Relaxed structures: TiAl(101) on CaF2(110) (fluorite structure)

The metal film is strained to fit the substrate, and the learned potential PET-MAD placed it. DFT then relaxed the substrate's upper half and the film's two nearest planes, with the rest of the film rigid.

The substrate's slab alone (20 Ca and 40 F atoms), relaxed in r2SCAN+rVV10:
60
Lattice="0 5.4162 0 -15.3192 0 0 0 0 28.6465" pbc="T T F"
F -13.405 1.294 5.5
F -9.575 1.294 5.5
F -5.745 1.294 5.5
F -1.915 1.294 5.5
F -13.404 4.127 5.501
F -9.575 4.127 5.501
F -5.745 4.127 5.501
F -1.915 4.127 5.501
Ca -11.49 0.003 5.657
Ca -7.66 0.003 5.657
Ca -3.83 0.003 5.657
Ca 0 0.003 5.657
F -11.49 1.362 7.443
F -7.66 1.362 7.443
F -3.83 1.362 7.443
F 0 1.362 7.443
Ca -13.404 2.71 7.361
Ca -9.575 2.71 7.361
Ca -5.745 2.71 7.361
Ca -1.915 2.71 7.361
F -11.49 4.058 7.443
F -7.66 4.058 7.443
F -3.83 4.058 7.443
F 0 4.058 7.443
Ca -11.489 0 9.341
Ca -7.66 0 9.341
Ca -3.83 0 9.341
Ca 0 0 9.341
F -13.404 1.354 9.341
F -9.575 1.354 9.341
F -5.745 1.354 9.341
F -1.915 1.354 9.341
F -13.404 4.062 9.341
F -9.575 4.062 9.341
F -5.745 4.062 9.341
F -1.915 4.062 9.341
F -11.49 1.36 11.239
F -7.66 1.36 11.239
F -3.83 1.36 11.239
F 0 1.36 11.239
F -11.49 4.056 11.239
F -7.66 4.056 11.239
F -3.83 4.056 11.239
F 0 4.056 11.239
Ca -13.405 2.708 11.322
Ca -9.575 2.708 11.322
Ca -5.745 2.708 11.322
Ca -1.915 2.708 11.322
Ca -11.49 0.001 13.025
Ca -7.66 0.001 13.025
Ca -3.83 0.001 13.025
Ca 0 0.001 13.025
F -13.404 1.293 13.18
F -9.575 1.293 13.18
F -5.745 1.293 13.18
F -1.915 1.293 13.18
F -13.405 4.126 13.18
F -9.575 4.126 13.18
F -5.745 4.126 13.18
F -1.915 4.126 13.18

The strained film alone (24 Al and 24 Ti atoms), relaxed in r2SCAN+rVV10:
48
Lattice="0 5.4162 0 -15.3192 0 0 0 0 28.6465" pbc="T T F"
Al -11.004 0.742 15.324
Al -5.897 0.742 15.324
Al -0.791 0.742 15.324
Al -11.004 3.45 15.324
Al -5.897 3.45 15.324
Al -0.791 3.45 15.324
Ti -13.541 2.095 15.455
Ti -8.435 2.095 15.455
Ti -3.328 2.095 15.455
Ti -13.541 4.803 15.455
Ti -8.435 4.803 15.455
Ti -3.328 4.803 15.455
Al -12.572 0.742 17.703
Al -7.466 0.742 17.703
Al -2.359 0.742 17.703
Ti -15.126 2.096 17.732
Ti -10.02 2.096 17.732
Ti -4.913 2.096 17.732
Al -12.572 3.45 17.703
Al -7.466 3.45 17.703
Al -2.359 3.45 17.703
Ti -15.126 4.804 17.732
Ti -10.02 4.804 17.732
Ti -4.913 4.804 17.732
Al -14.197 0.742 20.028
Al -9.091 0.742 20.028
Al -3.984 0.742 20.028
Ti -11.644 2.096 20.028
Ti -6.537 2.096 20.028
Ti -1.431 2.096 20.028
Al -14.197 3.45 20.028
Al -9.091 3.45 20.028
Al -3.984 3.45 20.028
Ti -11.644 4.804 20.028
Ti -6.537 4.804 20.028
Ti -1.431 4.804 20.028
Al -10.743 0.742 22.336
Al -5.637 0.742 22.336
Al -0.53 0.742 22.336
Ti -13.296 2.096 22.336
Ti -8.19 2.096 22.336
Ti -3.083 2.096 22.336
Al -10.743 3.45 22.336
Al -5.637 3.45 22.336
Al -0.53 3.45 22.336
Ti -13.296 4.804 22.336
Ti -8.19 4.804 22.336
Ti -3.083 4.804 22.336
